Relaxed crystal structures

Ca3Cu4 (R-3m), relaxed in r2SCAN:
{"group": "R-3m", "cell": {"a": 4.154, "c": 32.981}, "sites": [["Ca", "3a", 0, 0, 0], ["Ca", "6c", 0, 0, 0.1151], ["Cu", "6c", 0, 0, 0.3928], ["Cu", "6c", 0, 0, 0.2736]]}

Ti2Cu4Al (R-3m), relaxed in r2SCAN:
{"group": "R-3m", "cell": {"a": 4.215, "c": 18.178}, "sites": [["Al", "3a", 0, 0, 0], ["Cu", "6c", 0, 0, 0.1508], ["Cu", "6c", 0, 0, 0.2886], ["Ti", "6c", 0, 0, 0.4296]]}

Rh2Cu5 (R-3m), relaxed in r2SCAN:
{"group": "R-3m", "cell": {"a": 2.613, "c": 43.701}, "sites": [["Cu", "3a", 0, 0, 0], ["Rh", "6c", 0, 0, 0.1415], ["Cu", "6c", 0, 0, 0.2873], ["Cu", "6c", 0, 0, 0.4254]]}

Zr4Cu3 (R-3m), relaxed in r2SCAN:
{"group": "R-3m", "cell": {"a": 4.618, "c": 20.705}, "sites": [["Cu", "3a", 0, 0, 0], ["Zr", "6c", 0, 0, 0.1301], ["Zr", "6c", 0, 0, 0.2928], ["Cu", "6c", 0, 0, 0.4388]]}

Ti2Cu4Zn (R-3m), relaxed in r2SCAN:
{"group": "R-3m", "cell": {"a": 4.19, "c": 18.257}, "sites": [["Zn", "3a", 0, 0, 0], ["Cu", "6c", 0, 0, 0.153], ["Cu", "6c", 0, 0, 0.2901], ["Ti", "6c", 0, 0, 0.4296]]}

Zr2Cu4Zn (R-3m), relaxed in r2SCAN:
{"group": "R-3m", "cell": {"a": 4.204, "c": 20.835}, "sites": [["Zn", "3a", 0, 0, 0], ["Cu", "6c", 0, 0, 0.1713], ["Cu", "6c", 0, 0, 0.3015], ["Zr", "6c", 0, 0, 0.4292]]}

Zr2Cu5 (R-3m), relaxed in r2SCAN:
{"group": "R-3m", "cell": {"a": 4.16, "c": 21.033}, "sites": [["Cu", "3a", 0, 0, 0], ["Cu", "6c", 0, 0, 0.1724], ["Cu", "6c", 0, 0, 0.3025], ["Zr", "6c", 0, 0, 0.4285]]}

LiZr2Cu4 (R-3m), relaxed in r2SCAN:
{"group": "R-3m", "cell": {"a": 4.224, "c": 20.751}, "sites": [["Li", "3a", 0, 0, 0], ["Cu", "6c", 0, 0, 0.1732], ["Cu", "6c", 0, 0, 0.303], ["Zr", "6c", 0, 0, 0.4304]]}

Zr2Cu4Ga (R-3m), relaxed in r2SCAN:
{"group": "R-3m", "cell": {"a": 4.159, "c": 21.453}, "sites": [["Ga", "3a", 0, 0, 0], ["Cu", "6c", 0, 0, 0.1722], ["Cu", "6c", 0, 0, 0.3013], ["Zr", "6c", 0, 0, 0.4301]]}

Zr2Cu3Zn2 (R-3m), relaxed in r2SCAN:
{"group": "R-3m", "cell": {"a": 4.197, "c": 21.53}, "sites": [["Cu", "3a", 0, 0, 0], ["Zn", "6c", 0, 0, 0.1756], ["Cu", "6c", 0, 0, 0.3019], ["Zr", "6c", 0, 0, 0.4237]]}

Ca2LuCu4 (R-3m), relaxed in r2SCAN:
{"group": "R-3m", "cell": {"a": 4.163, "c": 31.702}, "sites": [["Lu", "3a", 0, 0, 0], ["Ca", "6c", 0, 0, 0.1121], ["Cu", "6c", 0, 0, 0.3848], ["Cu", "6c", 0, 0, 0.2817]]}

Ca2ZrCu4 (R-3m), relaxed in r2SCAN:
{"group": "R-3m", "cell": {"a": 4.17, "c": 30.864}, "sites": [["Zr", "3a", 0, 0, 0], ["Ca", "6c", 0, 0, 0.1099], ["Cu", "6c", 0, 0, 0.3801], ["Cu", "6c", 0, 0, 0.2865]]}
